Relaxed point defects in Mg4SSe3 (P-6m2)

Each is one defect in a periodic cell, named by the atoms that it adds and removes. Nearby atoms may have rearranged, and its site needn't be the most stable one. Unless it was free, the lattice is the bulk crystal's, which may come from another functional.

S in place of one Mg atom (Mg27S8Se21, charge -2), loosely relaxed in r2SCAN+rVV10:
56
Lattice="-7.5676 -6.5537 0 -9.4595 3.2769 0 0 0 -12.6745" pbc="T T T"
S -11.37 -4.316 -12.656
S -7.558 -4.313 -12.658
S -5.634 -1.094 -12.643
Mg -11.568 -0.087 -11.183
Mg -7.321 -0.058 -11.18
Mg -7.581 -6.285 -11.065
Mg -13.273 -3.253 -11.137
Mg -5.657 -3.262 -11.107
Mg -9.516 -3.212 -11.125
Mg -3.723 0.069 -11.138
Se -9.453 1.079 -10.507
Se -9.503 -5.39 -9.59
Se -15.092 -2.14 -9.596
Se -11.348 -2.11 -9.477
Se -7.586 -2.118 -9.514
Se -3.756 -2.142 -9.511
Se -5.691 1.124 -9.499
S -9.47 1.447 -8.385
Mg -13.343 -3.264 -7.884
Mg -9.424 -3.306 -7.893
Mg -5.716 -3.324 -7.919
Mg -3.666 0.029 -7.885
Mg -11.369 0.047 -7.79
Mg -7.562 0.05 -7.794
Se -11.341 -4.345 -6.328
Se -7.557 -4.325 -6.301
Se -13.257 -1.082 -6.31
Se -5.668 -1.092 -6.338
Se -9.464 -1.142 -6.184
Se -2.026 -1.074 -6.099
Se -7.419 2.189 -6.099
Mg -7.557 -6.539 -4.906
Mg -13.2 -3.27 -4.675
Mg -9.409 -3.297 -4.715
Mg -5.721 -3.269 -4.733
Mg -11.388 0.029 -4.676
Mg -7.544 0.008 -4.682
Mg -3.826 0.012 -4.676
Se -9.449 -5.422 -3.1
Se -15.153 -2.161 -3.11
Se -11.372 -2.179 -3.117
Se -7.553 -2.162 -3.077
Se -3.839 -2.203 -3.076
Se -9.468 1.114 -3.1
Se -5.638 1.071 -3.06
Mg -7.558 -6.546 -1.529
Mg -13.232 -3.259 -1.53
Mg -9.479 -3.269 -1.521
Mg -5.69 -3.281 -1.516
Mg -11.348 0.045 -1.529
Mg -7.598 0.028 -1.518
Mg -3.767 0.026 -1.523
S -9.479 -1.157 -0.112
S -1.976 -1.006 -0.127
S -7.457 2.239 -0.132
S -13.256 -1.067 -0.021

S in place of one Mg atom (Mg27S8Se21, charge -4), loosely relaxed in r2SCAN+rVV10:
56
Lattice="-7.5676 -6.5537 0 -9.4595 3.2769 0 0 0 -12.6745" pbc="T T T"
S -11.258 -4.377 -12.652
S -13.309 -1.156 -12.657
Mg -9.169 -3.88 -11.172
Mg -5.982 -3.939 -11.19
Mg -11.355 -0.023 -11.182
Mg -7.597 -0.036 -11.211
S -7.608 -5.748 -11.085
Mg -13.238 -3.372 -11.106
Mg -3.776 -0.101 -11.117
Se -7.542 -2.323 -9.603
Se -11.272 -2.242 -9.601
Se -3.793 -2.268 -9.545
Se -9.471 0.896 -9.528
Se -5.745 0.983 -9.542
Se -9.904 -5.476 -9.154
Se -14.72 -2.253 -9.177
Mg -7.591 -6.502 -8.779
Mg -11.36 -0.046 -7.972
Mg -7.622 -0.027 -7.957
Mg -9.457 -3.271 -7.939
Mg -5.629 -3.324 -7.934
Mg -13.017 -3.389 -7.85
Mg -3.91 -0.208 -7.849
Se -9.474 -1.12 -6.351
Se -7.551 -4.375 -6.346
Se -5.705 -1.115 -6.348
Se -1.895 -1.111 -6.299
Se -7.551 2.159 -6.317
Se -11.367 -4.329 -6.168
Se -13.165 -1.054 -6.233
Mg -7.603 0.103 -4.758
Mg -7.568 -6.53 -4.732
Mg -13.305 -3.255 -4.703
Mg -9.415 -3.277 -4.721
Mg -5.695 -3.307 -4.739
Mg -3.716 0.034 -4.703
Mg -11.308 0.061 -4.734
Se -7.574 -2.025 -3.317
Se -3.795 -2.145 -3.18
Se -5.638 1.112 -3.153
Se -9.464 -5.42 -3.129
Se -15.126 -2.157 -3.147
Se -11.387 -2.118 -3.096
Se -9.466 1.152 -3.147
Mg -9.554 -3.068 -1.567
Mg -5.558 -3.083 -1.558
Mg -7.54 0.043 -1.56
Mg -13.261 -3.276 -1.518
Mg -11.338 0.078 -1.548
Mg -3.779 0.053 -1.503
Mg -7.571 -6.395 -0.689
S -7.557 -3.842 -0.57
S -2.097 -1.208 -0.087
S -9.499 -0.963 -0.082
S -5.651 -1.007 -0.058
S -7.368 2.086 -0.091

S in place of one Mg atom (Mg27S8Se21, charge +1, atomic moments summing to 0.7 μB), relaxed in r2SCAN+rVV10:
56
Lattice="-7.5676 -6.5537 0 -9.4595 3.2769 0 0 0 -12.6745" pbc="T T T"
S -11.315 -4.405 -12.651
S -13.265 -1.128 -12.652
S -7.558 -4.397 -12.642
Mg -13.217 -3.357 -11.183
Mg -9.433 -3.266 -11.174
Mg -5.701 -3.283 -11.163
Mg -11.382 -0.066 -11.199
Mg -7.532 -0.06 -11.204
Mg -3.799 -0.093 -11.186
Mg -9.451 3.183 -11.172
Se -9.456 0.941 -9.689
Se -11.366 -2.244 -9.566
Se -3.804 -2.24 -9.565
Se -5.65 1.056 -9.573
Se -7.569 -2.225 -9.543
Se -9.398 -5.521 -9.447
Se -15.192 -2.24 -9.443
Mg -11.329 -0.027 -7.999
Mg -7.578 -0.012 -7.998
Mg -3.815 -0.005 -7.956
Mg -13.213 -3.275 -7.944
Mg -9.446 -3.272 -7.9
Mg -5.694 -3.26 -7.901
S -9.463 3.266 -7.939
Se -1.827 -1.038 -6.463
Se -9.453 -1.059 -6.351
Se -7.629 2.237 -6.445
Se -11.376 -4.337 -6.322
Se -13.218 -1.042 -6.329
Se -5.656 -1.039 -6.331
Se -7.568 -4.225 -6.207
Mg -7.57 -6.463 -4.714
Mg -13.221 -3.188 -4.706
Mg -9.487 -3.223 -4.685
Mg -5.646 -3.218 -4.691
Mg -11.322 -0.01 -4.727
Mg -7.589 -0.022 -4.719
Mg -3.81 0.079 -4.708
Se -3.756 -2.149 -3.158
Se -9.465 1.124 -3.165
Se -5.709 1.127 -3.156
Se -9.476 -5.447 -3.119
Se -15.133 -2.164 -3.12
Se -11.353 -2.168 -3.095
Se -7.569 -2.17 -3.096
Mg -7.567 -6.546 -1.523
Mg -13.251 -3.274 -1.519
Mg -9.449 -3.279 -1.507
Mg -5.67 -3.277 -1.516
Mg -11.339 0.017 -1.536
Mg -7.579 0.012 -1.544
Mg -3.782 0.007 -1.531
S -9.451 -1.11 -0.035
S -5.67 -1.108 -0.031
S -1.893 -1.111 -0.011
S -7.547 2.171 -0.012

S in place of one Mg atom (Mg27S8Se21, charge -1, atomic moments summing to 0.6 μB), loosely relaxed in r2SCAN+rVV10:
56
Lattice="-7.5676 -6.5537 0 -9.4595 3.2769 0 0 0 -12.6745" pbc="T T T"
S -11.372 -4.312 -12.666
S -5.634 -1.089 -12.654
Mg -11.545 -0.081 -11.199
Mg -7.378 -0.063 -11.201
Mg -7.585 -6.231 -11.083
Mg -13.275 -3.25 -11.143
Mg -5.641 -3.252 -11.118
Mg -9.516 -3.221 -11.125
Mg -3.742 0.068 -11.144
Se -9.474 1.177 -10.349
Se -9.519 -5.392 -9.591
Se -15.089 -2.13 -9.605
Se -11.341 -2.116 -9.487
Se -7.586 -2.12 -9.517
Se -3.749 -2.147 -9.507
Se -5.72 1.117 -9.503
S -9.453 1.636 -8.242
Mg -13.33 -3.256 -7.912
Mg -9.42 -3.336 -7.9
Mg -5.71 -3.336 -7.924
Mg -3.715 0.037 -7.92
Mg -11.368 -0.011 -7.814
Mg -7.546 -0.013 -7.807
Se -11.355 -4.361 -6.319
Se -7.559 -4.352 -6.298
Se -13.258 -1.108 -6.303
Se -5.647 -1.109 -6.326
Se -9.455 -1.15 -6.229
Se -1.987 -1.112 -6.177
Se -7.451 2.158 -6.15
Mg -7.556 -6.532 -4.853
Mg -13.193 -3.255 -4.668
Mg -9.401 -3.3 -4.714
Mg -5.726 -3.282 -4.731
Mg -11.367 -0.016 -4.682
Mg -7.544 -0.023 -4.681
Mg -3.828 0.039 -4.681
Se -9.455 -5.44 -3.112
Se -15.143 -2.171 -3.111
Se -11.353 -2.185 -3.104
Se -7.552 -2.165 -3.069
Se -3.819 -2.188 -3.12
Se -9.465 1.109 -3.121
Se -5.655 1.081 -3.081
Mg -17.022 -3.278 -1.521
Mg -13.238 -3.269 -1.519
Mg -9.474 -3.258 -1.511
Mg -5.676 -3.27 -1.522
Mg -7.596 0.036 -1.523
Mg -3.767 0.02 -1.519
Mg -11.346 0.05 -1.536
S -9.471 -1.113 -0.058
S -1.957 -1.031 -0.098
S -7.493 2.222 -0.093
S -7.563 -4.296 0
S -13.251 -1.065 -0.038

S in place of one Mg atom (Mg27S8Se21, charge -3, atomic moments summing to 0.6 μB), loosely relaxed in r2SCAN+rVV10:
56
Lattice="-7.5676 -6.5537 0 -9.4595 3.2769 0 0 0 -12.6745" pbc="T T T"
S -11.292 -4.397 -12.663
S -7.574 -5.305 -11.301
Mg -9.325 -3.564 -11.152
Mg -5.813 -3.571 -11.167
Mg -11.332 -0.001 -11.162
Mg -7.601 -0.008 -11.168
Mg -13.308 -3.341 -11.102
Mg -3.739 -0.072 -11.115
Se -3.812 -2.272 -9.561
Se -11.304 -2.248 -9.605
Se -7.561 -2.239 -9.541
Se -9.474 1.024 -9.544
Se -5.703 1.009 -9.54
Se -9.726 -5.537 -9.229
Se -14.882 -2.271 -9.23
Mg -9.467 3.256 -8.187
Mg -11.33 -0.033 -7.989
Mg -7.628 -0.016 -7.975
Mg -13.106 -3.339 -7.87
Mg -9.476 -3.314 -7.943
Mg -5.634 -3.334 -7.931
Mg -3.882 -0.122 -7.874
Se -9.476 -1.128 -6.357
Se -5.687 -1.115 -6.354
Se -7.556 -4.403 -6.337
Se -13.168 -1.075 -6.277
Se -1.869 -1.123 -6.314
Se -7.58 2.149 -6.312
Se -11.38 -4.355 -6.238
Mg -5.676 -3.319 -4.75
Mg -7.599 0.054 -4.755
Mg -13.286 -3.275 -4.717
Mg -9.433 -3.298 -4.737
Mg -11.294 0.028 -4.737
Mg -3.756 0.008 -4.729
Mg -0.009 0 -4.65
Se -7.567 -2.075 -3.308
Se -9.511 -5.455 -3.178
Se -15.097 -2.199 -3.175
Se -3.774 -2.176 -3.186
Se -11.387 -2.153 -3.117
Se -9.457 1.102 -3.107
Se -5.647 1.072 -3.147
Mg -9.609 -3.172 -1.597
Mg -5.502 -3.175 -1.595
Mg -13.27 -3.323 -1.519
Mg -11.339 0.035 -1.525
Mg -7.536 -0.028 -1.538
Mg -3.768 0.001 -1.51
Mg -7.561 -6.492 -0.774
S -7.556 -3.947 -0.723
S -2.054 -1.203 -0.063
S -7.401 2.061 -0.063
S -13.281 -1.157 -0.003
S -9.49 -1.065 -0.023
S -5.649 -1.099 -0.008

Se in place of one Mg atom (Mg27S7Se22, charge -2), relaxed in r2SCAN+rVV10:
56
Lattice="-7.5676 -6.5537 0 -9.4595 3.2769 0 0 0 -12.6745" pbc="T T T"
S -11.371 -4.3 -12.667
S -7.551 -4.301 -12.664
S -5.629 -1.091 -12.653
Mg -13.269 -3.244 -11.152
Mg -11.592 -0.086 -11.175
Mg -7.286 -0.053 -11.172
Mg -3.717 0.086 -11.155
Mg -7.577 -6.27 -11.055
Mg -5.656 -3.251 -11.119
Mg -9.514 -3.194 -11.143
Se -9.447 1.068 -10.604
Se -9.506 -5.366 -9.6
Se -15.081 -2.126 -9.604
Se -11.346 -2.11 -9.482
Se -7.582 -2.113 -9.519
Se -3.765 -2.117 -9.515
Se -5.681 1.141 -9.497
Se -9.48 1.58 -8.359
Mg -13.343 -3.256 -7.885
Mg -9.421 -3.292 -7.898
Mg -5.721 -3.315 -7.926
Mg -3.654 0.041 -7.888
Mg -11.408 0.025 -7.789
Mg -7.53 0.038 -7.788
Se -11.336 -4.337 -6.337
Se -7.555 -4.336 -6.316
Se -13.271 -1.079 -6.307
Se -5.653 -1.089 -6.338
Se -9.467 -1.127 -6.187
Se -2.029 -1.065 -6.079
Se -7.409 2.197 -6.081
Mg -7.553 -6.527 -4.889
Mg -13.187 -3.26 -4.666
Mg -9.401 -3.289 -4.722
Mg -5.73 -3.262 -4.731
Mg -11.39 0.032 -4.665
Mg -7.543 0.005 -4.675
Mg -3.832 0.03 -4.668
Se -9.444 -5.408 -3.105
Se -11.367 -2.171 -3.122
Se -7.55 -2.154 -3.077
Se -3.848 -2.196 -3.077
Se -15.15 -2.149 -3.113
Se -9.464 1.121 -3.097
Se -5.637 1.072 -3.062
Mg -7.555 -6.532 -1.521
Mg -13.225 -3.251 -1.538
Mg -9.474 -3.269 -1.53
Mg -5.69 -3.277 -1.523
Mg -7.596 0.035 -1.511
Mg -3.767 0.04 -1.531
Mg -11.35 0.057 -1.526
S -9.478 -1.166 -0.139
S -1.99 -0.991 -0.139
S -7.44 2.256 -0.146
S -13.255 -1.056 -0.036

Se in place of one Mg atom (Mg27S7Se22, charge -4), loosely relaxed in r2SCAN+rVV10:
56
Lattice="-7.5676 -6.5537 0 -9.4595 3.2769 0 0 0 -12.6745" pbc="T T T"
S -11.27 -4.376 -12.654
S -13.305 -1.165 -12.655
Mg -5.954 -3.861 -11.198
Mg -9.193 -3.811 -11.182
Mg -11.352 -0.011 -11.184
Mg -7.604 -0.025 -11.206
Se -7.603 -5.8 -11.138
Mg -13.294 -3.36 -11.103
Mg -3.739 -0.083 -11.12
Se -7.535 -2.317 -9.586
Se -3.797 -2.263 -9.551
Se -11.282 -2.247 -9.611
Se -9.474 0.893 -9.497
Se -5.744 0.987 -9.544
Se -9.899 -5.453 -9.129
Se -14.727 -2.233 -9.149
Mg -7.59 -6.512 -8.672
Mg -11.369 -0.064 -7.977
Mg -7.62 -0.034 -7.959
Mg -13.01 -3.39 -7.852
Mg -9.464 -3.252 -7.935
Mg -5.623 -3.315 -7.924
Mg -3.917 -0.2 -7.852
Se -5.707 -1.112 -6.351
Se -7.554 -4.373 -6.34
Se -9.479 -1.112 -6.34
Se -1.883 -1.113 -6.309
Se -7.554 2.158 -6.315
Se -13.163 -1.057 -6.215
Se -11.369 -4.329 -6.149
Mg -7.601 0.106 -4.756
Mg -7.567 -6.54 -4.735
Mg -13.308 -3.259 -4.698
Mg -9.413 -3.272 -4.72
Mg -5.699 -3.305 -4.734
Mg -3.714 0.021 -4.705
Mg -11.309 0.063 -4.731
Se -7.578 -2.02 -3.329
Se -3.8 -2.157 -3.186
Se -5.625 1.105 -3.159
Se -9.456 -5.424 -3.122
Se -15.132 -2.168 -3.129
Se -11.389 -2.125 -3.097
Se -9.467 1.141 -3.129
Mg -9.567 -3.074 -1.561
Mg -5.539 -3.087 -1.552
Mg -7.523 0.009 -1.554
Mg -13.245 -3.299 -1.505
Mg -3.784 0.036 -1.497
Mg -11.35 0.054 -1.544
Mg -7.565 -6.383 -0.886
S -7.554 -3.79 -0.584
S -2.109 -1.236 -0.118
S -9.505 -0.969 -0.076
S -7.357 2.051 -0.119
S -5.639 -1.025 -0.032

Se in place of one Mg atom (Mg27S7Se22, charge +1, atomic moments summing to 0.7 μB), loosely relaxed in r2SCAN+rVV10:
56
Lattice="-7.5676 -6.5537 0 -9.4595 3.2769 0 0 0 -12.6745" pbc="T T T"
S -11.298 -4.375 -12.665
S -1.868 -1.075 -12.662
S -9.427 -1.044 -12.667
Mg -13.157 -3.276 -11.218
Mg -16.944 -3.238 -11.199
Mg -9.404 -3.205 -11.196
Mg -5.637 -3.223 -11.218
Mg -11.381 0.009 -11.189
Mg -7.481 0.014 -11.199
Mg -3.779 -0.029 -11.182
Se -14.982 -2.108 -9.711
Se -11.308 -2.168 -9.575
Se -7.552 -2.178 -9.572
Se -3.763 -2.174 -9.564
Se -5.636 1.095 -9.57
Se -9.424 -5.456 -9.497
Se -9.439 1.116 -9.518
Mg -13.221 -3.251 -8.001
Mg -5.652 -3.281 -7.996
Mg -9.478 -3.233 -7.951
Mg -7.545 -0.046 -7.966
Se -9.459 3.276 -7.957
Mg -11.367 0.002 -7.921
Mg -3.799 -0.026 -7.917
Se -7.582 -4.395 -6.399
Se -13.257 -1.104 -6.351
Se -7.596 2.178 -6.419
Se -11.386 -4.375 -6.345
Se -9.471 -1.103 -6.343
Se -5.711 -1.109 -6.342
Se -2.04 -1.174 -6.206
Mg -13.238 -3.25 -4.73
Mg -9.543 -3.291 -4.718
Mg -5.64 -3.285 -4.725
Mg -11.387 -0.053 -4.692
Mg -7.619 -0.071 -4.718
Mg -3.857 -0.008 -4.694
Mg -0.079 -0.043 -4.716
Se -15.165 -2.211 -3.168
Se -7.595 -2.24 -3.163
Se -5.729 1.091 -3.16
Se -9.49 -5.469 -3.127
Se -11.368 -2.203 -3.107
Se -3.811 -2.204 -3.101
Se -9.474 1.071 -3.133
Mg -5.679 -3.301 -1.55
Mg -13.259 -3.274 -1.543
Mg -9.452 -3.29 -1.529
Mg -11.353 0.01 -1.524
Mg -7.581 -0.007 -1.542
Mg -3.783 -0.004 -1.532
Mg -9.466 3.269 -1.536
S -13.21 -1.076 -0.05
S -7.554 -4.353 -0.02
S -5.659 -1.079 -0.039
S -7.536 2.185 -0.027

Se in place of one Mg atom (Mg27S7Se22, charge -1, atomic moments summing to 0.6 μB), loosely relaxed in r2SCAN+rVV10:
56
Lattice="-7.5676 -6.5537 0 -9.4595 3.2769 0 0 0 -12.6745" pbc="T T T"
S -5.636 -1.078 -12.656
Mg -13.27 -3.244 -11.156
Mg -11.547 -0.06 -11.198
Mg -7.371 -0.048 -11.201
Mg -3.74 0.075 -11.157
Mg -7.579 -6.253 -11.1
Mg -9.511 -3.21 -11.138
Mg -5.638 -3.244 -11.128
Se -9.467 1.147 -10.383
Se -9.521 -5.381 -9.612
Se -15.077 -2.121 -9.622
Se -11.342 -2.115 -9.495
Se -7.576 -2.12 -9.526
Se -3.75 -2.136 -9.503
Se -5.714 1.123 -9.501
Se -9.451 1.805 -8.177
Mg -9.415 -3.337 -7.912
Mg -5.712 -3.335 -7.93
Mg -13.317 -3.248 -7.918
Mg -3.715 0.05 -7.923
Mg -11.394 -0.03 -7.817
Mg -7.522 -0.037 -7.813
Se -7.556 -4.353 -6.303
Se -11.351 -4.348 -6.325
Se -13.26 -1.105 -6.304
Se -5.647 -1.107 -6.326
Se -9.456 -1.141 -6.249
Se -2.004 -1.097 -6.15
Se -7.43 2.166 -6.128
Mg -7.555 -6.518 -4.83
Mg -9.397 -3.295 -4.724
Mg -5.725 -3.276 -4.734
Mg -13.18 -3.239 -4.664
Mg -11.373 -0.005 -4.681
Mg -7.548 -0.023 -4.681
Mg -3.839 0.052 -4.679
Se -9.455 -5.426 -3.116
Se -15.141 -2.154 -3.116
Se -11.347 -2.17 -3.111
Se -7.552 -2.156 -3.077
Se -3.828 -2.181 -3.119
Se -9.467 1.115 -3.125
Se -5.652 1.087 -3.084
Mg -7.559 -6.543 -1.526
Mg -13.235 -3.256 -1.526
Mg -9.468 -3.252 -1.517
Mg -5.674 -3.261 -1.525
Mg -7.598 0.05 -1.524
Mg -3.769 0.029 -1.525
Mg -11.348 0.068 -1.536
S -9.467 -1.107 -0.069
S -1.965 -1.01 -0.113
S -7.48 2.242 -0.109
S -11.371 -4.299 -0.001
S -7.558 -4.292 -0.005
S -13.243 -1.05 -0.042

Se in place of one Mg atom (Mg27S7Se22, charge -3, atomic moments summing to 0.6 μB), loosely relaxed in r2SCAN+rVV10:
56
Lattice="-7.5676 -6.5537 0 -9.4595 3.2769 0 0 0 -12.6745" pbc="T T T"
S -11.298 -4.394 -12.663
S -13.277 -1.162 -12.673
S -5.641 -1.101 -12.67
Se -7.59 -5.396 -11.321
Mg -9.351 -3.503 -11.16
Mg -5.795 -3.532 -11.171
Mg -11.331 0.011 -11.164
Mg -7.603 0.006 -11.169
Mg -13.331 -3.338 -11.103
Mg -3.713 -0.059 -11.115
Se -3.806 -2.265 -9.561
Se -11.302 -2.24 -9.602
Se -7.562 -2.235 -9.535
Se -9.478 1.026 -9.533
Se -5.708 1.019 -9.54
Se -9.752 -5.525 -9.193
Se -14.86 -2.267 -9.2
Mg -0.01 -0.008 -8.195
Mg -11.334 -0.036 -7.982
Mg -7.629 -0.015 -7.974
Mg -13.087 -3.346 -7.857
Mg -9.476 -3.302 -7.932
Mg -5.631 -3.328 -7.922
Mg -3.898 -0.13 -7.863
Se -9.476 -1.127 -6.353
Se -7.553 -4.398 -6.329
Se -13.17 -1.075 -6.259
Se -5.692 -1.117 -6.347
Se -1.871 -1.126 -6.31
Se -7.576 2.147 -6.311
Se -11.38 -4.354 -6.215
Mg -7.598 0.059 -4.754
Mg -13.288 -3.281 -4.707
Mg -9.43 -3.298 -4.731
Mg -5.681 -3.321 -4.743
Mg -11.297 0.027 -4.735
Mg -3.749 0.002 -4.722
Mg -9.467 3.268 -4.676
Se -7.57 -2.066 -3.316
Se -9.49 -5.47 -3.158
Se -15.11 -2.214 -3.16
Se -3.776 -2.18 -3.194
Se -11.385 -2.152 -3.116
Se -9.461 1.104 -3.091
Se -5.641 1.062 -3.145
Mg -9.613 -3.17 -1.595
Mg -5.483 -3.171 -1.589
Mg -13.259 -3.336 -1.509
Mg -11.355 0.017 -1.519
Mg -7.524 -0.042 -1.532
Mg -3.771 -0.01 -1.501
Mg -7.563 -6.503 -0.993
S -7.546 -3.907 -0.738
S -2.056 -1.221 -0.085
S -7.403 2.046 -0.085
S -9.496 -1.071 -0.014

Mg in place of one S atom (Mg29S6Se21, charge +2), relaxed in r2SCAN+rVV10:
56
Lattice="-7.5676 -6.5537 0 -9.4595 3.2769 0 0 0 -12.6745" pbc="T T T"
Mg -7.576 -2.692 -12.657
S -9.465 -1.079 -12.672
Mg -13.285 -3.311 -11.132
Mg -11.308 0.022 -11.112
Mg -3.768 -0.033 -11.119
Mg -7.569 0.115 -11.091
Mg -9.481 3.196 -11.091
Mg -9.788 -3.382 -11.042
Mg -5.341 -3.358 -11.032
Se -7.564 -2.237 -9.718
Se -9.455 -5.485 -9.556
Se -15.159 -2.211 -9.573
Se -11.412 -2.179 -9.515
Se -3.728 -2.172 -9.49
Se -9.452 1.065 -9.515
Se -5.662 1.07 -9.548
Mg -13.264 -3.296 -7.918
Mg -9.448 -3.283 -7.938
Mg -5.68 -3.294 -7.929
Mg -11.337 -0.01 -7.896
Mg -7.541 -0.03 -7.938
Mg -3.776 0.018 -7.91
Mg -9.452 3.262 -7.911
Se -11.341 -4.371 -6.341
Se -7.563 -4.358 -6.342
Se -13.249 -1.103 -6.34
Se -9.422 -1.118 -6.346
Se -5.681 -1.116 -6.339
Se -1.876 -1.089 -6.338
Se -7.56 2.17 -6.34
Mg -13.262 -3.299 -4.761
Mg -11.339 -0.015 -4.783
Mg -3.778 0.015 -4.769
Mg -9.45 3.261 -4.769
Mg -9.448 -3.284 -4.746
Mg -5.68 -3.296 -4.749
Mg -7.543 -0.035 -4.742
Se -11.406 -2.185 -3.165
Se -3.73 -2.177 -3.187
Se -9.453 1.061 -3.165
Se -9.456 -5.489 -3.131
Se -15.16 -2.216 -3.103
Se -5.665 1.067 -3.131
Se -7.568 -2.24 -2.969
Mg -9.769 -3.387 -1.64
Mg -5.354 -3.358 -1.644
Mg -11.311 0.015 -1.568
Mg -3.767 -0.037 -1.563
Mg -7.569 0.108 -1.59
Mg -9.484 3.19 -1.592
Mg -13.282 -3.315 -1.55
S -11.43 -4.432 -0.004
S -13.162 -1.102 -0.004
S -5.633 -1.139 -0.002
S -1.879 -1.071 -0.004
S -7.596 2.214 -0.004

Mg in place of one S atom (Mg29S6Se21, charge +4), relaxed in r2SCAN+rVV10:
56
Lattice="-7.5676 -6.5537 0 -9.4595 3.2769 0 0 0 -12.6745" pbc="T T T"
S -11.333 -4.342 -12.584
S -13.267 -1.066 -12.601
S -9.469 -1.121 -12.601
S -5.659 -1.123 -12.586
S -1.856 -1.074 -12.601
S -7.589 2.188 -12.582
Mg -11.35 0.001 -11.053
Mg -13.27 -3.267 -11.043
Mg -5.435 -3.152 -10.967
Mg -9.69 -3.132 -10.965
Mg -7.56 -0.028 -11.043
Mg -3.761 0.02 -11.042
Mg -9.469 3.008 -10.965
Se -9.405 -5.423 -9.56
Se -7.561 -2.26 -9.564
Se -15.207 -2.161 -9.563
Se -5.676 1.088 -9.52
Se -11.436 -2.149 -9.428
Se -3.711 -2.138 -9.429
Se -9.45 1.002 -9.428
Mg -13.299 -3.295 -7.939
Mg -9.465 -3.257 -7.903
Mg -5.654 -3.283 -7.905
Mg -11.348 0.001 -7.864
Mg -7.519 -0.042 -7.938
Mg -3.768 0.058 -7.937
Mg -9.472 3.263 -7.904
Se -11.383 -4.371 -6.337
Se -13.23 -1.133 -6.313
Se -9.418 -1.059 -6.31
Se -5.656 -1.057 -6.333
Se -1.928 -1.074 -6.308
Se -7.537 2.16 -6.336
Se -7.562 -4.364 -6.1
Mg -9.794 -3.088 -4.826
Mg -5.351 -3.086 -4.829
Mg -9.446 2.891 -4.83
Mg -13.291 -3.331 -4.73
Mg -11.351 0.003 -4.749
Mg -7.492 -0.019 -4.727
Mg -3.801 0.072 -4.727
Mg -7.575 -4.374 -3.585
Se -11.499 -2.131 -3.117
Se -3.67 -2.097 -3.114
Se -9.435 0.941 -3.114
Se -5.678 1.088 -3.057
Se -9.553 -5.488 -2.891
Se -15.083 -2.251 -2.882
Se -7.559 -2.106 -2.88
Mg -9.791 -3.076 -1.514
Mg -5.346 -3.095 -1.513
Mg -9.465 2.896 -1.512
Mg -13.213 -3.353 -1.383
Mg -11.354 0.003 -1.434
Mg -3.865 0.011 -1.384
Mg -7.517 0.065 -1.383

Mg in place of one S atom (Mg29S6Se21, charge -2, atomic moments summing to 0.6 μB), loosely relaxed in r2SCAN+rVV10:
56
Lattice="-7.5676 -6.5537 0 -9.4595 3.2769 0 0 0 -12.6745" pbc="T T T"
Mg -13.281 -3.309 -11.176
Mg -9.501 -3.174 -11.177
Mg -5.596 -3.191 -11.204
Mg -11.381 -0.026 -11.18
Mg -7.515 -0.042 -11.172
Mg -3.756 0.057 -11.175
Mg -9.489 3.127 -11.226
Se -9.467 1.084 -9.555
Se -9.5 -5.475 -9.495
Se -15.115 -2.206 -9.513
Se -11.36 -2.191 -9.548
Se -3.791 -2.184 -9.542
Se -7.568 -2.13 -9.477
Se -5.675 1.092 -9.53
Mg -7.574 -6.538 -7.975
Mg -9.461 -3.277 -7.959
Mg -5.682 -3.285 -7.966
Mg -11.353 0.007 -7.956
Mg -13.269 -3.269 -7.949
Mg -7.56 0.001 -7.938
Mg -3.779 0.024 -7.94
Se -7.568 -4.36 -6.341
Se -11.366 -4.333 -6.337
Se -13.237 -1.07 -6.343
Se -9.482 -1.084 -6.344
Se -5.644 -1.088 -6.343
Se -1.878 -1.092 -6.335
Se -7.586 2.184 -6.342
Mg -7.557 0.007 -4.751
Mg -7.571 -6.536 -4.694
Mg -13.272 -3.264 -4.731
Mg -9.461 -3.277 -4.725
Mg -5.679 -3.287 -4.716
Mg -11.353 0.006 -4.724
Mg -3.776 0.025 -4.736
Se -9.494 -5.47 -3.174
Se -15.117 -2.206 -3.165
Se -7.567 -2.12 -3.221
Se -5.671 1.093 -3.152
Se -11.357 -2.186 -3.132
Se -3.796 -2.183 -3.14
Se -9.465 1.082 -3.125
Mg -13.281 -3.308 -1.506
Mg -9.489 -3.165 -1.509
Mg -5.609 -3.183 -1.48
Mg -11.385 -0.027 -1.5
Mg -7.512 -0.045 -1.511
Mg -3.757 0.057 -1.505
Mg -9.498 3.099 -1.426
Mg -7.538 -4.432 -0.006
S -11.388 -4.338 -0.003
S -13.146 -1.172 0
S -2.06 -1.248 -0.009
S -9.475 -0.978 -0.001
S -5.57 -0.979 -0.001
S -7.46 2.011 -0.008
